Relaxed structures: Fm-3m Rh(111) on R-3m Sr3P2O8(0001)

4 cells of Rh(111) on 1 of Sr3P2O8(0001), with [01-1] along [1-210]; the film is strained by −0.1% and −0.1% in the plane and +0.2% along its normal. The learned potential PET-MAD placed the film on the substrate, for up to three pairs of terminations. DFT then relaxed up to 6 Å on each side of the interface, with the rest of the substrate held and the rest of the film rigid, and the same atoms of each slab alone.

The interface (O24P6Rh24Sr9), relaxed in r2SCAN+rVV10:
63
Lattice="5.3633 0 0 -2.6816 4.6447 0 0 0 44.8" pbc="T T F"
Sr -2.68 4.644 6.745
O 2.671 0.104 7.107
O 1.434 2.281 7.116
O 3.938 2.265 7.119
P 2.681 1.547 7.651
Sr 0.002 3.102 9.057
O 2.68 4.639 9.052
O 2.679 1.536 9.193
P 2.681 4.644 10.585
O 0.002 1.458 11.092
O -1.422 3.913 11.096
O 1.417 3.918 11.096
Sr 2.682 1.548 11.619
Sr 0 3.096 13.171
O 1.258 0.726 13.711
O 4.105 0.726 13.711
O 2.682 3.192 13.711
P 0 0 14.237
O 0 3.096 15.605
Sr 2.682 1.548 15.685
O 0 0 15.766
P 0 3.096 17.134
O -1.258 2.37 17.66
O 1.258 2.37 17.66
O 0 4.549 17.66
Sr 0 0 18.2
Sr 2.682 1.548 19.752
O -0.001 1.639 20.192
O -1.266 3.827 20.302
O 1.266 3.826 20.291
P 0.002 3.077 20.763
O 2.7 1.366 22.246
Sr -0.012 0.148 22.322
O 0.012 2.949 22.285
P 2.681 1.569 23.778
O 2.679 3.061 24.149
O 1.42 0.892 24.366
O 3.933 0.893 24.392
Sr -0.004 3.158 24.593
Rh 1.333 0.867 27.171
Rh 4.017 0.866 27.167
Rh 2.673 3.197 27.216
Rh -0.002 3.19 27.363
Rh 2.664 1.643 29.345
Rh -0.015 1.624 29.392
Rh -1.37 3.978 29.402
Rh 1.343 3.978 29.405
Rh 2.667 0.1 31.546
Rh -1.359 2.415 31.547
Rh -0.016 0.097 31.566
Rh 1.326 2.416 31.55
Rh 1.332 0.867 33.755
Rh 4.013 0.867 33.755
Rh -0.009 3.189 33.755
Rh 2.673 3.189 33.755
Rh -0.007 1.637 35.922
Rh 2.675 1.637 35.922
Rh -1.348 3.959 35.922
Rh 1.334 3.959 35.922
Rh -0.006 0.091 38.062
Rh 2.675 0.091 38.062
Rh -1.347 2.413 38.062
Rh 1.334 2.413 38.062

The strained slab of Fm-3m Rh(111) alone (Rh24), relaxed in r2SCAN+rVV10:
24
Lattice="5.3633 0 0 -2.6816 4.6447 0 0 0 24" pbc="T T F"
Rh 1.329 0.858 6.592
Rh 4.012 0.858 6.593
Rh -0.011 3.18 6.593
Rh 2.67 3.179 6.594
Rh -0.014 1.634 8.733
Rh 2.668 1.634 8.732
Rh -1.354 3.955 8.733
Rh 1.327 3.956 8.733
Rh -0.014 0.087 10.898
Rh 2.668 0.087 10.898
Rh -1.354 2.408 10.898
Rh 1.327 2.409 10.898
Rh 1.328 0.861 13.101
Rh 4.009 0.861 13.101
Rh -0.013 3.183 13.101
Rh 2.669 3.183 13.101
Rh -0.011 1.631 15.267
Rh 2.671 1.631 15.267
Rh -1.352 3.954 15.267
Rh 1.33 3.954 15.267
Rh -0.01 0.085 17.408
Rh 2.671 0.085 17.408
Rh -1.351 2.407 17.408
Rh 1.33 2.407 17.408
